Relaxed surfaces of N3Ti4C5Nb4 (R-3m)

Miller indices refer to the conventional cell with roughly a = 3.1 Å, c = 60.6 Å. A slab's termination, or an adsorbate's site, needn't be the most stable one. Unless it was free, the lattice is the bulk crystal's, which may come from another functional.

A (1 0 -1 16) slab (25 C, 15 N, 20 Nb and 20 Ti atoms), relaxed in r2SCAN:
80
Lattice="3.0958 0 0 0 24.7515 0 0 0 23.7847" pbc="T T F"
C 0 2.946 7.31
C 0 6.158 7.298
C 0 9.377 7.336
Nb 1.548 1.349 7.55
Nb 1.548 4.547 7.471
Nb 1.548 7.771 7.489
C 0 12.611 7.46
C 0 24.51 7.495
Nb 1.548 10.978 7.571
Ti 1.548 14.111 7.697
N 0 15.682 7.674
N 0 18.589 7.694
N 0 21.528 7.654
Ti 1.548 23.048 7.732
Ti 1.548 17.131 7.843
Ti 1.548 20.079 7.831
C 1.548 1.362 9.641
Nb 0 2.944 9.624
C 1.548 4.551 9.55
Nb 0 6.154 9.6
C 1.548 7.732 9.602
Nb 0 9.312 9.633
C 1.548 10.909 9.664
Nb 0 12.517 9.726
C 1.548 14.1 9.748
N 1.548 23.094 9.732
Ti 0 24.636 9.713
Ti 0 15.57 9.831
N 1.548 17.137 9.811
Ti 0 18.66 9.844
N 1.548 20.118 9.827
Ti 0 21.575 9.791
Ti 1.548 1.43 11.787
C 0 2.918 11.833
Nb 1.548 4.513 11.807
C 0 6.108 11.825
N 0 24.634 11.828
Nb 1.548 7.694 11.882
C 0 9.278 11.892
Nb 1.548 10.862 11.903
Ti 1.548 20.163 11.908
N 0 21.654 11.892
Ti 1.548 23.145 11.877
C 0 12.448 11.959
Nb 1.548 14.043 11.978
C 0 15.638 11.952
Ti 1.548 17.126 11.997
N 0 18.674 11.957
Ti 0 24.648 13.941
N 1.548 1.419 13.973
Ti 0 2.986 13.954
C 1.548 4.456 14.036
Ti 0 21.733 13.993
N 1.548 23.19 13.958
Nb 0 6.039 14.059
C 1.548 7.647 14.12
C 1.548 17.194 14.144
Ti 0 18.672 14.072
N 1.548 20.214 14.053
Nb 0 9.244 14.152
C 1.548 10.824 14.182
Nb 0 12.402 14.184
C 1.548 14.005 14.234
Nb 0 15.612 14.161
Ti 1.548 1.425 15.942
Ti 1.548 23.228 15.953
N 0 2.874 16.11
Ti 1.548 4.445 16.088
Ti 1.548 20.259 16.053
N 0 21.78 16.131
N 0 24.719 16.09
Nb 1.548 7.578 16.214
Nb 1.548 17.207 16.235
C 0 5.945 16.324
Nb 1.548 10.785 16.296
Nb 1.548 14.009 16.314
C 0 18.798 16.289
C 0 9.179 16.449
C 0 12.398 16.486
C 0 15.61 16.475
